Relaxed surfaces of SnSb2Ni2AuSc3 (P3m1)

Miller indices refer to the conventional cell with roughly a = 4.4 Å, c = 10.7 Å. A slab's termination, or an adsorbate's site, needn't be the most stable one. Unless it was free, the lattice is the bulk crystal's, which may come from another functional.

A (0001) slab (1 Au, 2 Ni, 2 Sb, 3 Sc and 1 Sn atoms), relaxed in r2SCAN with the first 3 atoms held:
9
Lattice="4.3933 0 0 -2.1967 3.8047 0 0 0 23.8491" pbc="T T F"
Sc 0 2.536 11.259
Ni 0 0 12.122
Sb 2.197 1.268 12.966
Sc 2.197 1.268 7.512
Au 0 2.536 8.326
Sn 0 0 9.505
Sc 0 0 14.753
Ni 2.197 1.268 15.595
Sb 0 2.536 16.26

A (11-20) slab (5 Au, 10 Ni, 10 Sb, 15 Sc and 5 Sn atoms), relaxed in r2SCAN:
45
Lattice="7.6094 0 0 0 10.7803 0 0 0 23.6866" pbc="T T F"
Sn 3.61 0.024 7.035
Sb 1.252 3.482 7.433
Sb 6.338 6.843 7.385
Au 6.206 9.796 7.378
Sc 6.278 1.79 7.542
Sc 1.235 8.728 7.467
Sc 3.774 5.187 7.61
Ni 3.779 2.59 7.705
Ni 1.25 6.102 7.734
Sc 2.569 1.795 9.646
Sc 5.172 8.721 9.579
Au 2.624 9.775 9.571
Sn 0.052 10.774 9.577
Ni 7.574 2.586 9.68
Sb 5.111 3.501 9.7
Sc 0.022 5.233 9.675
Ni 5.066 6.115 9.692
Sb 2.591 6.966 9.669
Sn 3.843 0.003 11.843
Sc 6.367 1.748 11.843
Ni 3.838 2.632 11.843
Sb 1.289 3.476 11.843
Sc 3.809 5.237 11.843
Ni 1.315 6.159 11.843
Sb 6.375 6.928 11.843
Sc 1.356 8.777 11.843
Au 6.405 9.752 11.843
Sc 2.569 1.795 14.041
Ni 7.574 2.586 14.007
Sb 5.111 3.501 13.986
Sc 0.022 5.233 14.011
Ni 5.066 6.115 13.995
Sb 2.591 6.966 14.017
Sc 5.172 8.721 14.107
Au 2.624 9.775 14.115
Sn 0.052 10.774 14.109
Ni 3.779 2.59 15.981
Ni 1.25 6.102 15.953
Sc 6.278 1.79 16.145
Sc 3.774 5.187 16.077
Sc 1.235 8.728 16.22
Sb 1.252 3.482 16.253
Sb 6.338 6.843 16.301
Au 6.206 9.796 16.309
Sn 3.61 0.024 16.652

A (01-12) slab (8 Au, 16 Ni, 16 Sb, 24 Sc and 8 Sn atoms), relaxed in r2SCAN with the first 30 atoms held:
72
Lattice="8.7866 0 0 0 13.1954 0 0 0 27.3993" pbc="T T F"
Sn 2.197 2.203 12.071
Sn 6.59 2.203 12.071
Sc 0 4.372 12.092
Sc 4.393 4.372 12.092
Sb 2.197 6.499 12.144
Sb 6.59 6.499 12.144
Sc 0 8.655 12.174
Sc 4.393 8.655 12.174
Sb 2.197 10.766 12.236
Sb 6.59 10.766 12.236
Sc 0 12.993 12.216
Sc 4.393 12.993 12.216
Au 0 2.084 13.707
Au 4.393 2.084 13.707
Ni 0 6.54 13.667
Ni 4.393 6.54 13.667
Ni 0 10.845 13.733
Ni 4.393 10.845 13.733
Sn 0 4.397 15.179
Sn 4.393 4.397 15.179
Sc 2.197 6.566 15.2
Sc 6.59 6.566 15.2
Sc 2.197 1.992 15.325
Sc 6.59 1.992 15.325
Sb 0 8.693 15.252
Sb 4.393 8.693 15.252
Sc 2.197 10.849 15.282
Sc 6.59 10.849 15.282
Sb 0 12.96 15.345
Sb 4.393 12.96 15.345
Au 4.393 10.81 7.667
Ni 0 2.171 7.917
Ni 4.393 2.312 7.868
Sn 4.393 0.015 8.745
Sn 0 12.981 8.701
Sb 0 4.428 9.012
Sb 4.393 4.469 9.045
Sc 2.172 2.222 9.076
Sc 6.615 2.222 9.076
Sc 2.176 6.503 9.14
Sc 6.611 6.503 9.14
Sb 4.393 8.513 9.142
Sb 0 8.591 9.135
Sc 1.993 10.737 9.096
Sc 6.793 10.737 9.096
Au 2.201 13.052 10.54
Au 6.586 13.052 10.54
Ni 2.187 4.395 10.619
Ni 6.599 4.395 10.619
Ni 2.2 8.66 10.685
Ni 6.587 8.66 10.685
Ni 2.2 8.69 16.74
Ni 6.587 8.69 16.74
Au 2.203 4.314 16.838
Au 6.583 4.314 16.838
Ni 2.199 13.028 16.782
Ni 6.588 13.028 16.782
Sc 0 8.859 18.206
Sc 4.393 8.842 18.258
Sb 2.196 10.851 18.341
Sb 6.591 10.851 18.341
Sc 0 12.881 18.294
Sc 4.393 12.888 18.302
Sc 0 4.157 18.413
Sb 2.204 1.892 18.488
Sb 6.583 1.892 18.488
Sc 4.393 4.292 18.49
Sn 2.404 6.634 18.463
Sn 6.383 6.634 18.463
Ni 0 1.928 19.509
Ni 4.393 1.936 19.508
Au 0 6.576 19.721

A (10-11) slab (3 Au, 6 Ni, 6 Sb, 9 Sc and 3 Sn atoms), relaxed in r2SCAN with the first 9 atoms held:
27
Lattice="4.3933 0 0 2.1967 11.432 0 0 0 23.9527" pbc="T T F"
Sb 4.393 4.829 11.038
Sb 2.197 1.17 11.091
Sn 2.197 8.91 11.133
Ni 2.197 3.654 11.968
Au 4.393 7.507 11.983
Ni 2.197 11.383 12.006
Sc 2.197 6.134 12.843
Sc 4.393 2.392 12.868
Sc 4.393 10.147 12.915
Sb 2.197 6.057 7.568
Sb 4.393 2.409 7.735
Sn 4.393 10.224 7.666
Au 2.197 8.77 8.272
Ni 4.393 4.904 8.424
Ni 2.197 1.194 8.471
Sc 4.393 7.362 9.178
Sc 2.197 3.677 9.289
Sc 2.197 11.417 9.335
Sb 2.197 3.591 14.601
Sb 2.197 11.358 14.65
Sn 4.393 7.598 14.783
Ni 4.393 2.397 15.487
Ni 4.393 10.135 15.498
Au 2.197 6.224 15.817
Sc 2.197 1.172 16.322
Sc 4.393 4.76 16.43
Sc 2.197 8.935 16.352

A (10-14) slab (5 Au, 10 Ni, 10 Sb, 15 Sc and 5 Sn atoms), relaxed in r2SCAN with the first 9 atoms held:
45
Lattice="4.3933 0 0 0 18.6501 0 0 0 23.9309" pbc="T T F"
Sb 2.197 15.401 11.848
Sc 2.197 12.355 11.937
Ni 0 13.904 11.93
Sc 2.197 18.529 11.877
Au 0 1.497 11.966
Ni 0 7.754 12.023
Sb 2.197 9.277 11.98
Sn 2.197 3.133 12.082
Sc 2.197 6.22 12.052
Sb 2.197 2.925 7.346
Sn 2.197 9.515 7.431
Sc 2.197 6.136 7.473
Sb 2.197 15.5 7.499
Au 0 7.8 7.581
Sc 2.197 18.552 7.672
Ni 0 1.449 7.77
Sc 2.197 12.485 7.773
Ni 0 13.999 7.844
Sc 0 2.969 9.646
Au 2.197 4.621 9.742
Sc 0 15.427 9.729
Sb 0 18.449 9.683
Sn 0 6.243 9.837
Sc 0 9.352 9.838
Ni 2.197 10.891 9.824
Sb 0 12.353 9.801
Ni 2.197 17.031 9.767
Sb 0 12.291 14.039
Sc 0 9.278 14.149
Ni 2.197 10.874 14.104
Sc 0 15.351 14.114
Ni 2.197 4.734 14.175
Sb 0 6.187 14.15
Au 2.197 16.989 14.239
Sc 0 3.154 14.264
Sn 0 18.634 14.292
Ni 0 7.826 16.082
Ni 0 1.687 16.181
Sc 2.197 6.282 16.196
Sc 2.197 12.3 16.214
Sc 2.197 0.183 16.349
Sb 2.197 9.32 16.365
Au 0 14.021 16.438
Sb 2.197 3.217 16.459
Sn 2.197 15.694 16.826

A (10-13) slab (4 Au, 8 Ni, 8 Sb, 12 Sc and 4 Sn atoms), relaxed in r2SCAN with the first 13 atoms held:
36
Lattice="4.3933 0 0 2.1967 15.7002 0 0 0 24.8875" pbc="T T F"
Sb 4.393 6.59 10.725
Ni 2.197 5.12 11.015
Sc 4.393 3.586 11.239
Sb 4.393 0.545 11.712
Ni 4.393 14.743 11.969
Sc 2.197 13.228 12.213
Sn 2.197 10.176 12.675
Au 4.393 8.539 12.789
Sc 2.197 6.925 12.927
Sb 2.197 3.824 13.337
Ni 4.393 2.353 13.628
Sc 2.197 0.82 13.851
Sb 4.393 13.479 14.325
Au 4.393 14.122 7.547
Sn 2.197 15.669 7.535
Sc 2.197 12.408 7.649
Sb 2.197 9.312 7.999
Ni 4.393 7.942 8.606
Sc 2.197 6.353 8.743
Sb 2.197 3.366 9.023
Ni 4.393 1.801 9.368
Sc 2.197 0.458 9.622
Sn 4.393 12.991 10.012
Au 2.197 11.332 10.146
Sc 4.393 9.691 10.273
Ni 2.197 12.048 14.518
Sc 4.393 10.5 14.801
Sn 4.393 7.307 15.284
Sc 4.393 4.013 15.611
Au 2.197 5.664 15.581
Ni 4.393 15.351 15.998
Sb 4.393 1.124 16.065
Sc 2.197 13.866 16.32
Ni 4.393 9.357 16.903
Sb 2.197 10.915 16.995
Sc 2.197 7.986 17.102

A (10-12) slab (4 Au, 8 Ni, 8 Sb, 12 Sc and 4 Sn atoms), relaxed in r2SCAN with the first 14 atoms held:
36
Lattice="4.3933 0 0 0 13.1954 0 0 0 27.2303" pbc="T T F"
Sc 2.197 7.874 11.449
Sb 0 1.379 11.522
Ni 2.197 13.153 12.071
Sb 2.197 4.915 12.465
Sc 0 11.717 12.609
Ni 0 3.532 13.041
Sc 2.197 2.073 13.564
Sn 0 8.816 13.667
Au 2.197 7.235 14.103
Sc 0 5.68 14.557
Sb 2.197 12.381 14.63
Ni 0 10.959 15.179
Sb 0 2.721 15.574
Sc 2.197 9.523 15.718
Sn 0 13.147 7.559
Au 2.197 11.628 7.861
Sc 0 9.971 8.322
Sb 2.197 3.523 8.599
Ni 0 2.121 9.009
Sb 0 7.125 9.309
Sc 2.197 0.768 9.51
Ni 2.197 5.73 9.975
Sc 0 4.341 10.444
Sn 2.197 11.026 10.526
Au 0 9.448 10.984
Ni 2.197 1.373 16.098
Sc 0 13.106 16.649
Sn 2.197 6.555 16.826
Au 0 4.962 17.415
Sc 2.197 3.388 17.747
Sb 0 10.176 17.674
Ni 2.197 8.806 18.193
Sb 2.197 0.63 18.744
Sc 0 7.399 18.705
Ni 0 12.348 18.966
Sc 2.197 10.988 19.47

A (11-21) slab (5 Au, 10 Ni, 10 Sb, 15 Sc and 5 Sn atoms), relaxed in r2SCAN with the first 17 atoms held:
45
Lattice="7.6094 0 0 3.8047 11.0018 0 0 0 25.4608" pbc="T T F"
Sc 7.609 4.24 10.851
Ni 5.073 5.113 11.029
Sb 2.536 5.895 11.188
Sc 5.073 7.689 11.554
Au 10.146 8.677 11.755
Sn 7.609 9.697 11.963
Sc 6.341 0.42 12.314
Ni 3.805 1.265 12.486
Sb 1.268 2.093 12.655
Sc 3.805 3.802 13.003
Ni 8.878 4.674 13.181
Sb 6.341 5.456 13.34
Sc 8.878 7.251 13.706
Au 6.341 8.239 13.907
Sn 3.805 9.259 14.115
Sc 6.341 10.983 14.466
Ni 7.609 0.827 14.639
Au 10.016 9.724 7.456
Sn 7.56 10.704 7.502
Sc 6.414 1.435 8.142
Sb 1.314 2.974 8.311
Ni 3.813 2.051 8.428
Sc 3.81 4.633 8.816
Sb 6.315 6.282 8.953
Ni 8.843 5.457 9.101
Sc 8.808 8.041 9.374
Au 6.34 9.119 9.481
Sn 3.816 10.1 9.752
Sc 2.507 0.849 10.177
Ni 7.563 1.662 10.367
Sb 5.084 2.545 10.57
Sb 5.112 1.669 14.761
Sc 7.605 3.384 15.123
Ni 5.028 4.249 15.255
Sb 2.569 5.103 15.458
Sc 5.174 6.831 16.029
Au 10.196 7.843 16.191
Ni 3.773 0.408 16.512
Sn 7.526 8.835 16.471
Sc 10.198 10.54 16.535
Sb 1.269 1.195 16.999
Sc 3.724 2.92 17.081
Ni 8.797 3.808 17.158
Sb 6.226 4.478 17.642
Sc 8.403 6.337 17.605

A (01-13) slab (4 Au, 8 Ni, 8 Sb, 12 Sc and 4 Sn atoms), relaxed in r2SCAN with the first 15 atoms held:
36
Lattice="4.3933 0 0 -2.1967 15.7002 0 0 0 25.2629" pbc="T T F"
Sc 0 9.118 10.793
Au 2.197 0.215 10.984
Sb 2.197 6.999 11.19
Sc 0 4.904 11.561
Ni 0 11.574 11.887
Sn 2.197 2.774 11.969
Sc 0 0.445 12.588
Ni 0 7.341 12.675
Sb 0 13.966 13.049
Sc 2.197 11.884 13.405
Au 0 2.981 13.597
Sb 0 9.765 13.802
Sc 2.197 7.67 14.173
Ni 2.197 14.34 14.5
Sn 0 5.54 14.582
Ni 0 2.077 7.827
Sb 0 8.503 7.928
Sc 2.196 6.515 8.171
Au 2.197 13.112 8.423
Sb 0 4.449 8.565
Sc 2.196 2.281 9.016
Sn 2.197 15.693 9.161
Ni 2.197 8.777 9.331
Sc 0 13.299 10.027
Ni 2.196 4.64 10.112
Sb 2.197 11.128 10.437
Ni 2.197 10.105 15.207
Sc 2.197 3.252 15.271
Sb 0 0.971 15.72
Sc 0 14.478 15.987
Au 2.197 5.754 16.312
Sb 2.197 12.481 16.414
Sc 0 10.445 16.716
Ni 2.197 1.192 16.775
Sn 2.197 8.51 17.309
Sc 0 6.6 17.585
